Relaxed structures: Pnna BiTaO4(010) on Cmcm Ta3N5(110)

2 cells of BiTaO4(010) on 1 of Ta3N5(110), with [100] along [1-10]; the film is strained by +3.5% and −2.8% in the plane and −0.5% along its normal. The learned potential PET-MAD placed the film on the substrate, for up to three pairs of terminations. DFT then relaxed up to 6 Å on each side of the interface, with the rest of the substrate held and the rest of the film rigid, and the same atoms of each slab alone.

The interface (16 Bi, 70 N, 64 O and 58 Ta atoms), relaxed in r2SCAN+rVV10:
208
Lattice="5.4743 0 0 0 10.272 0 0 0 61.44" pbc="T T F"
N 0.017 5.902 6.976
N 0.022 9.509 6.979
N 0.725 2.568 7.28
Ta 0.86 7.705 7.513
Ta 1.366 0.642 7.698
Ta 1.364 4.5 7.697
N 2.422 6.398 7.82
N 2.427 9.009 7.815
N 3.302 1.212 8.18
N 3.303 3.927 8.175
Ta 4.069 5.758 8.456
Ta 4.071 9.65 8.457
Ta 4.644 2.568 8.732
N 5.16 7.705 9.004
N 0.367 0.751 9.266
N 0.366 4.384 9.265
N 3.914 5.898 10.571
N 3.913 9.512 10.57
N 4.569 2.568 10.826
Ta 4.955 7.702 11.03
Ta 0.092 0.607 11.258
Ta 0.092 4.526 11.258
N 0.919 6.36 11.611
N 0.922 9.046 11.611
N 1.83 1.224 11.878
N 1.83 3.912 11.878
Ta 2.659 5.753 12.192
Ta 2.659 9.655 12.192
Ta 3.265 2.568 12.421
N 3.649 7.704 12.566
N 4.333 0.757 12.825
N 4.333 4.379 12.825
N 2.53 5.893 14.214
N 2.53 9.515 14.214
N 3.214 2.568 14.472
Ta 3.597 7.704 14.617
Ta 4.203 0.617 14.847
Ta 4.203 4.519 14.847
N 5.033 6.36 15.161
N 5.033 9.048 15.161
N 0.459 1.224 15.501
N 0.459 3.912 15.501
Ta 1.289 5.753 15.815
Ta 1.289 9.655 15.815
Ta 1.895 2.568 16.044
N 2.278 7.704 16.189
N 2.962 0.757 16.448
N 2.962 4.379 16.448
N 1.159 5.893 17.837
N 1.159 9.515 17.837
N 1.843 2.568 18.096
Ta 2.226 7.704 18.241
Ta 2.832 0.617 18.47
Ta 2.832 4.519 18.47
N 3.662 6.36 18.784
N 3.662 9.048 18.784
N 4.563 1.224 19.125
N 4.563 3.912 19.125
Ta 5.392 5.753 19.439
Ta 5.392 9.655 19.439
Ta 0.524 2.568 19.668
N 0.907 7.704 19.813
N 1.591 0.757 20.072
N 1.591 4.379 20.072
N 5.263 5.893 21.46
N 5.263 9.515 21.46
N 0.472 2.568 21.719
Ta 0.856 7.704 21.864
Ta 1.462 0.617 22.094
Ta 1.462 4.519 22.094
N 2.291 6.36 22.407
N 2.291 9.048 22.407
N 3.192 1.224 22.748
N 3.192 3.912 22.748
Ta 4.021 5.753 23.062
Ta 4.021 9.655 23.062
Ta 4.627 2.568 23.291
N 5.011 7.704 23.436
N 0.221 0.757 23.695
N 0.221 4.379 23.695
N 3.892 5.893 25.084
N 3.892 9.515 25.084
N 4.576 2.568 25.343
Ta 4.959 7.704 25.488
Ta 0.091 0.617 25.717
Ta 0.091 4.519 25.717
N 0.922 9.05 25.978
N 0.919 6.362 26.063
N 1.816 1.233 26.346
N 1.826 3.921 26.371
Ta 2.639 9.686 26.599
Ta 2.648 5.755 26.742
Ta 3.258 2.602 26.934
N 3.637 7.689 27.049
N 4.309 0.759 27.296
N 4.343 4.389 27.378
N 2.437 9.497 28.589
N 2.473 5.898 28.799
N 3.096 2.563 28.934
Ta 3.574 7.662 29.08
Ta 4.158 0.558 29.3
Ta 4.152 4.581 29.444
N 5.016 9.041 29.591
N 4.984 6.372 29.884
N 0.278 1.273 30.135
Ta 1.426 9.614 30.169
N 0.339 3.94 30.303
Ta 1.875 2.598 30.523
Ta 1.389 5.756 30.689
N 2.231 7.839 30.655
N 2.823 0.685 30.809
N 2.828 4.318 30.955
Bi 4.657 2.009 32.167
Bi 4.349 7.659 32.248
O 1.417 2.1 32.498
O 1.318 6.287 32.57
O 4.882 10.248 32.744
O 4.166 5.699 33.012
O 2.921 8.404 33.806
O 0.034 8.183 34.12
O 5.328 3.151 34.153
O 2.745 3.67 34.178
Ta 1.621 2.259 34.493
Ta 1.652 7.104 34.517
Ta 4.347 4.797 34.632
Ta 4.49 9.866 34.605
O 3.084 0.925 34.718
O 0.423 0.644 35.223
O 0.482 5.673 35.263
O 3.113 6.152 35.443
O 1.354 8.043 36.271
O 1.372 2.824 36.361
O 4.061 9.066 36.368
O 4.081 3.943 36.479
Bi 4.865 2.241 37.465
Bi 2.151 4.515 37.457
Bi 4.865 7.377 37.465
Bi 2.151 9.651 37.457
O 2.998 2.916 38.598
O 0.287 3.808 38.62
O 2.998 8.052 38.598
O 0.287 8.944 38.62
O 1.49 0.782 39.747
O 4.231 0.829 39.714
O 1.49 5.918 39.747
O 4.231 5.965 39.714
Ta 2.704 2.11 40.392
Ta 5.442 4.678 40.376
Ta 2.704 7.246 40.392
Ta 5.442 9.814 40.376
O 4.224 3.353 41.023
O 4.224 8.489 41.023
O 1.492 3.394 41.055
O 1.492 8.53 41.055
O 3.022 1.241 42.149
O 3.022 6.377 42.149
O 0.26 0.348 42.171
O 0.26 5.484 42.171
Bi 4.885 1.95 43.31
Bi 2.128 4.807 43.304
Bi 4.885 7.086 43.31
Bi 2.128 9.943 43.304
O 1.284 1.278 44.441
O 1.284 6.414 44.441
O 3.993 0.378 44.463
O 3.993 5.514 44.463
O 0.046 3.361 45.561
O 2.785 3.407 45.595
O 0.046 8.496 45.561
O 2.785 8.543 45.595
Ta 1.571 2.075 46.24
Ta 4.308 4.645 46.22
Ta 1.571 7.211 46.24
Ta 4.308 9.781 46.22
O 0.046 0.841 46.863
O 2.782 0.793 46.9
O 2.782 5.929 46.9
O 0.046 5.977 46.863
O 1.259 2.944 47.999
O 4.02 3.845 48.018
O 1.259 8.08 47.999
O 4.02 8.981 48.018
Bi 4.865 2.241 49.158
Bi 2.151 4.515 49.15
Bi 4.865 7.377 49.158
Bi 2.151 9.651 49.15
O 2.936 2.838 50.201
O 2.936 7.974 50.201
O 0.244 3.844 50.299
O 0.244 8.98 50.299
O 3.838 0.61 51.347
O 3.838 5.746 51.347
O 1.078 1.026 51.395
O 1.078 6.162 51.395
Ta 2.575 2.007 52.006
Ta 2.575 7.143 52.006
Ta 5.219 4.633 52.054
Ta 5.219 9.769 52.054
O 4.178 3.179 52.544
O 4.178 8.315 52.544
O 1.581 3.639 52.607
O 1.581 8.775 52.607
O 2.62 1.239 53.777
O 2.62 6.375 53.777
O 0.011 0.075 53.899
O 0.011 5.211 53.899
Bi 1.891 4.596 54.466
Bi 1.891 9.732 54.466

The strained slab of Pnna BiTaO4(010) alone (16 Bi, 64 O and 16 Ta atoms), relaxed in r2SCAN+rVV10:
96
Lattice="5.4743 0 0 0 10.272 0 0 0 35.84" pbc="T T F"
Bi 5.035 2.171 6.795
Bi 5.035 7.307 6.794
O 1.464 1.552 7.313
O 1.464 6.689 7.313
O 4.339 0.356 7.431
O 4.339 5.492 7.43
O 5.395 3.122 8.639
O 2.825 3.547 8.644
O 5.395 8.258 8.639
O 2.825 8.684 8.645
Ta 1.742 2.13 9.157
Ta 4.387 4.765 9.226
Ta 1.742 7.266 9.157
Ta 4.387 9.901 9.226
O 0.426 0.589 9.81
O 0.426 5.726 9.81
O 3.128 1.006 9.869
O 3.128 6.141 9.868
O 1.26 2.917 10.92
O 1.26 8.053 10.92
O 4.034 3.922 11.02
O 4.034 9.058 11.02
Bi 4.827 2.248 12.079
Bi 2.113 4.522 12.071
Bi 4.827 7.384 12.079
Bi 2.113 9.658 12.071
O 2.959 2.923 13.212
O 0.249 3.815 13.234
O 2.959 8.059 13.212
O 0.249 8.951 13.234
O 4.193 0.836 14.328
O 4.193 5.972 14.328
O 1.452 0.789 14.361
O 1.452 5.925 14.361
Ta 2.666 2.117 15.006
Ta 5.404 4.685 14.99
Ta 2.666 7.253 15.006
Ta 5.404 9.821 14.99
O 4.186 3.36 15.637
O 4.186 8.496 15.637
O 1.454 3.401 15.669
O 1.454 8.537 15.669
O 0.222 0.355 16.784
O 2.984 1.248 16.763
O 0.222 5.491 16.784
O 2.984 6.384 16.763
Bi 4.847 1.956 17.924
Bi 2.09 4.814 17.917
Bi 4.847 7.093 17.924
Bi 2.09 9.95 17.917
O 3.955 0.385 19.076
O 1.246 1.284 19.055
O 3.955 5.521 19.076
O 1.246 6.421 19.055
O 0.008 3.367 20.175
O 2.747 3.414 20.208
O 0.008 8.503 20.175
O 2.747 8.55 20.208
Ta 4.27 4.652 20.833
Ta 4.27 9.788 20.833
Ta 1.533 2.082 20.853
Ta 1.533 7.218 20.853
O 0.008 0.848 21.476
O 2.744 0.799 21.514
O 2.744 5.936 21.514
O 0.008 5.984 21.476
O 1.221 2.951 22.612
O 3.982 3.852 22.632
O 1.221 8.087 22.612
O 3.982 8.988 22.632
Bi 4.827 2.248 23.772
Bi 2.113 4.522 23.764
Bi 4.827 7.384 23.772
Bi 2.113 9.658 23.764
O 2.898 2.845 24.814
O 2.898 7.981 24.814
O 0.207 3.851 24.912
O 0.207 8.987 24.912
O 3.8 0.617 25.961
O 1.04 1.033 26.009
O 3.8 5.753 25.961
O 1.04 6.169 26.009
Ta 2.537 2.014 26.62
Ta 2.537 7.15 26.62
Ta 5.181 4.64 26.667
Ta 5.181 9.776 26.667
O 4.139 3.185 27.158
O 1.543 3.646 27.22
O 4.139 8.321 27.158
O 1.543 8.782 27.22
O 2.583 1.246 28.39
O 2.583 6.382 28.39
O 5.447 0.082 28.513
O 5.447 5.218 28.513
Bi 1.853 4.603 29.08
Bi 1.853 9.739 29.08
